Relaxed point defects in BaSrLi2Sb2 (Pmn21)

Each is one defect in a periodic cell, named by the atoms that it adds and removes. Nearby atoms may have rearranged, and its site needn't be the most stable one. Unless it was free, the lattice is the bulk crystal's, which may come from another functional.

One Sb vacancy (Ba8Li16Sb15Sr8, charge +3), loosely relaxed in r2SCAN+rVV10:
47
Lattice="0 8.2493 -8.5537 0 8.2493 8.5537 9.8273 8.2493 0" pbc="T T T"
Sb 4.878 12.65 -7.78
Ba 2.484 10.351 -6.804
Sr 7.167 14.296 -6.116
Li 4.904 11.524 -4.873
Li 2.714 9.103 -3.458
Sb 2.395 11.97 -3.508
Sb 7.364 12.054 -3.481
Li 7.111 17.37 -3.46
Ba 4.89 14.413 -2.524
Ba 9.822 14.38 -2.509
Sr 0.006 2.035 -1.78
Sr 4.999 10.342 -1.73
Sr 4.825 18.592 -1.73
Sr 0.003 10.434 -1.601
Sb 2.429 8.041 -0.862
Sb 7.399 16.289 -0.878
Sb 7.389 7.995 -0.751
Sb 2.443 16.247 -0.753
Li 2.452 4.9 -0.652
Li 2.423 13.144 -0.653
Li 7.356 13.157 -0.659
Li 7.387 21.395 -0.647
Li 0.006 15.535 0.416
Li 0.002 7.535 0.638
Li 4.895 7.547 0.609
Li 4.945 15.791 0.605
Sb 4.941 12.65 0.765
Sb 9.825 12.658 0.772
Sb 9.824 21.027 0.929
Ba 7.342 10.356 1.75
Ba 2.457 10.288 1.766
Ba 7.366 18.537 1.762
Sr 2.47 6.196 2.449
Sr 2.663 14.289 2.432
Sr 7.356 14.441 2.451
Sb 4.951 8.447 3.446
Sb 4.874 16.689 3.444
Sb 9.825 16.706 3.437
Li 9.822 12.015 3.592
Li 4.91 11.533 3.682
Li 9.821 19.823 3.665
Li 2.456 8.979 4.935
Li 7.381 17.228 4.931
Sb 7.425 11.976 5.041
Sb 2.458 12.061 5.073
Ba 4.926 14.408 6.038
Ba 9.823 14.454 5.979

One Sb vacancy (Ba8Li16Sb15Sr8, charge +1), loosely relaxed in r2SCAN+rVV10:
47
Lattice="0 8.2493 -8.5537 0 8.2493 8.5537 9.8273 8.2493 0" pbc="T T T"
Sb 4.889 12.659 -7.767
Ba 2.438 10.299 -6.771
Sr 7.29 14.376 -6.094
Li 4.905 11.564 -4.902
Li 2.501 9.034 -3.577
Li 7.335 17.282 -3.582
Sb 2.432 12.031 -3.486
Sb 7.37 12.066 -3.48
Ba 0.004 6.236 -2.625
Ba 4.905 14.425 -2.509
Sr 4.937 10.322 -1.777
Sr 9.825 10.315 -1.784
Sr 4.892 18.565 -1.785
Sr 0.004 10.374 -1.698
Sb 2.443 8.042 -0.829
Sb 7.372 8.017 -0.793
Sb 2.448 16.266 -0.777
Sb 7.387 16.28 -0.844
Li 2.427 4.898 -0.648
Li 2.445 13.134 -0.643
Li 7.383 13.169 -0.648
Li 7.369 21.396 -0.644
Li 0.004 7.507 0.63
Li 4.901 7.527 0.632
Li 4.939 15.787 0.64
Li 9.82 23.911 0.592
Sb 4.934 12.661 0.792
Sb 9.824 12.662 0.793
Sb 9.826 20.96 0.849
Ba 2.464 10.294 1.778
Ba 7.383 10.296 1.775
Ba 7.37 18.545 1.758
Sr 2.538 14.379 2.439
Sr 2.462 6.18 2.476
Sr 7.373 14.427 2.478
Sb 4.894 16.698 3.448
Sb 4.94 8.46 3.485
Sb 9.824 16.703 3.455
Li 9.82 19.824 3.648
Li 4.914 11.578 3.656
Li 9.817 11.786 3.662
Li 2.446 8.973 4.944
Li 7.368 17.217 4.929
Sb 7.39 12.03 5.071
Sb 2.45 12.068 5.069
Ba 4.907 14.423 6.036
Ba 9.826 14.451 6.025

One Ba vacancy (Ba7Li16Sb16Sr8, charge -2), relaxed in r2SCAN+rVV10:
47
Lattice="0 8.2493 -8.5537 0 8.2493 8.5537 9.8273 8.2493 0" pbc="T T T"
Sb 4.882 12.681 -7.722
Ba 2.411 10.294 -6.735
Sr 7.379 14.42 -6.137
Sb 0.002 8.396 -5.064
Li 4.906 11.614 -4.903
Li 2.464 8.951 -3.599
Li 7.373 17.2 -3.597
Sb 2.48 12.021 -3.486
Sb 7.374 12.071 -3.471
Ba 0 6.156 -2.491
Ba 4.889 14.393 -2.455
Sr 0.002 1.936 -1.841
Sr 4.924 10.319 -1.776
Sr 0.002 10.39 -1.841
Sr 4.908 18.57 -1.766
Li 1.971 13.425 -0.997
Li 7.835 21.675 -0.984
Sb 2.443 8.041 -0.805
Sb 7.326 8.067 -0.788
Sb 2.502 16.317 -0.785
Sb 7.381 16.281 -0.797
Li 2.44 4.924 -0.558
Li 7.371 13.162 -0.559
Li 0.003 15.539 0.278
Li 4.876 7.511 0.689
Li 0.009 7.559 0.686
Li 4.963 15.759 0.693
Sb 0 12.636 0.839
Sb 4.943 12.673 0.831
Sb 9.826 12.68 0.828
Ba 2.465 10.318 1.757
Ba 7.411 10.294 1.822
Ba 7.362 18.571 1.763
Sr 2.452 14.421 2.414
Sr 2.395 6.17 2.629
Sr 7.441 14.41 2.628
Sb 4.899 8.417 3.496
Sb 0.002 8.469 3.484
Sb 4.927 16.673 3.497
Li 4.907 11.595 3.663
Li 9.819 11.895 3.74
Li 9.82 19.799 3.654
Li 2.445 8.872 4.954
Li 7.397 17.111 4.956
Sb 7.334 12.014 5.081
Sb 2.449 12.068 5.086
Ba 4.929 14.395 6.096

One interstitial Li atom (Ba8Li17Sb16Sr8, charge +1), loosely relaxed in r2SCAN+rVV10:
49
Lattice="0 8.2493 -8.5537 0 8.2493 8.5537 9.8273 8.2493 0" pbc="T T T"
Li 0.003 7.662 -7.854
Sb 4.798 12.686 -7.795
Ba 2.437 10.331 -6.524
Sr 7.342 14.482 -6.081
Sb 9.806 16.734 -5.039
Li 4.896 11.704 -4.868
Li 9.811 19.956 -4.865
Li 7.425 17.164 -3.63
Li 2.45 8.963 -3.538
Sb 7.321 12.159 -3.489
Sb 2.447 12.138 -3.399
Ba 9.824 14.469 -2.489
Ba 4.873 14.519 -2.404
Sr 9.603 10.302 -1.883
Sr 5.126 18.559 -1.884
Sr 4.929 10.377 -1.772
Sr 9.795 18.623 -1.774
Li 2.454 3.131 -0.852
Sb 7.32 8.068 -0.758
Sb 2.45 8.211 -0.796
Sb 7.395 16.319 -0.755
Sb 2.452 16.602 -0.779
Li 2.442 12.962 -0.6
Li 7.372 13.189 -0.625
Li 7.333 21.446 -0.626
Li 2.438 5.571 -0.352
Li 0.055 7.599 0.685
Li 4.857 7.592 0.683
Li 4.902 15.909 0.706
Sb 0.087 4.436 0.754
Sb 4.903 12.744 0.824
Sb 9.814 20.997 0.821
Ba 2.442 10.362 1.839
Ba 7.378 10.374 1.801
Ba 7.344 18.625 1.8
Sr 2.448 14.481 2.489
Sr 7.391 14.479 2.468
Sr 2.449 6.237 2.677
Sb 4.919 8.506 3.52
Sb 4.915 16.732 3.515
Sb 9.805 16.76 3.514
Li 4.914 11.7 3.638
Li 9.79 19.955 3.642
Li 7.308 17.158 4.924
Li 2.454 9.119 5.004
Sb 2.446 12.129 5.074
Sb 7.395 12.16 5.065
Ba 0.016 6.269 6.145
Ba 4.888 14.461 6.06

One interstitial Ba atom (Ba9Li16Sb16Sr8, charge +2), loosely relaxed in r2SCAN+rVV10:
49
Lattice="0 8.2493 -8.5537 0 8.2493 8.5537 9.8273 8.2493 0" pbc="T T T"
Sb 4.948 12.526 -7.936
Li 9.791 15.84 -7.904
Ba 2.444 10.263 -6.775
Sr 7.338 14.406 -6.222
Sb 9.802 16.691 -5.131
Li 4.9 11.671 -5.002
Li 2.453 8.908 -3.689
Li 7.388 17.197 -3.679
Sb 7.405 12.024 -3.591
Sb 2.442 12.067 -3.53
Ba 9.799 14.442 -2.544
Ba 5.289 14.339 -2.374
Sr 0.003 10.294 -1.937
Sr 4.896 10.308 -1.928
Sr 9.792 10.257 -1.902
Sr 4.921 18.498 -1.908
Li 2.44 4.487 -0.906
Sb 2.445 8.073 -0.945
Sb 7.308 8.14 -0.834
Sb 2.442 16.271 -0.78
Sb 7.409 16.374 -0.826
Li 7.423 12.731 -0.711
Li 2.433 13.177 -0.725
Li 7.297 20.921 -0.717
Li 9.78 15.93 0.55
Li 4.945 7.722 0.555
Sb 9.779 12.547 0.624
Li 4.937 15.853 0.649
Sb 4.923 12.667 0.72
Sb 9.788 20.918 0.716
Ba 2.436 10.378 1.546
Ba 7.35 10.286 1.787
Ba 7.371 18.53 1.788
Ba 2.464 6.102 1.878
Sr 7.375 14.404 2.34
Sr 2.453 14.464 2.394
Sb 4.918 16.691 3.431
Sb 0.02 8.435 3.452
Sb 4.874 8.436 3.455
Li 0.016 11.712 3.541
Li 4.858 11.693 3.54
Li 9.808 11.685 3.546
Li 2.438 9.684 4.582
Sr 2.443 6.949 4.906
Sb 2.443 12.222 4.926
Li 7.335 17.204 4.88
Sb 7.305 12.012 4.964
Ba 4.915 14.443 6.022
Ba 9.418 14.344 6.182

One interstitial Sr atom (Ba8Li16Sb16Sr9, charge +2), loosely relaxed in r2SCAN+rVV10:
49
Lattice="0 8.2493 -8.5537 0 8.2493 8.5537 9.8273 8.2493 0" pbc="T T T"
Sb 4.901 12.589 -7.894
Ba 2.444 10.274 -6.787
Sr 7.348 14.409 -6.198
Sb 9.804 16.69 -5.132
Li 4.888 11.717 -5.005
Li 2.452 8.917 -3.684
Li 7.377 17.191 -3.685
Sb 7.413 12.012 -3.577
Sb 2.443 12.042 -3.525
Ba 9.808 14.448 -2.554
Ba 5.274 14.335 -2.374
Sr 4.91 10.295 -1.918
Sr 9.798 10.259 -1.881
Sr 4.924 18.516 -1.881
Sr 9.816 18.536 -1.92
Li 2.438 4.538 -0.896
Sb 2.448 8.044 -0.925
Sb 7.317 8.114 -0.837
Sb 2.446 16.274 -0.821
Sb 7.404 16.354 -0.826
Li 7.45 12.818 -0.681
Li 2.434 13.174 -0.722
Li 7.266 21.052 -0.681
Li 4.947 7.647 0.553
Li 4.932 15.837 0.643
Li 9.784 15.886 0.554
Li 9.801 24.072 0.642
Sb 9.82 12.589 0.663
Sb 4.926 12.664 0.724
Sb 9.79 20.917 0.721
Ba 2.438 10.363 1.555
Sr 2.452 6.122 1.788
Ba 7.357 10.286 1.767
Ba 7.363 18.538 1.769
Sr 7.374 14.408 2.356
Sr 2.454 14.453 2.393
Sb 0.042 8.402 3.416
Sb 4.858 8.402 3.418
Sb 4.918 16.694 3.423
Li 0.02 11.696 3.541
Li 4.857 11.678 3.541
Li 9.817 11.705 3.547
Li 2.444 9.657 4.631
Sr 2.448 6.908 4.851
Sb 2.442 12.209 4.933
Li 7.35 17.193 4.869
Sb 7.3 12.007 4.977
Ba 4.907 14.439 6.006
Ba 9.435 14.348 6.174
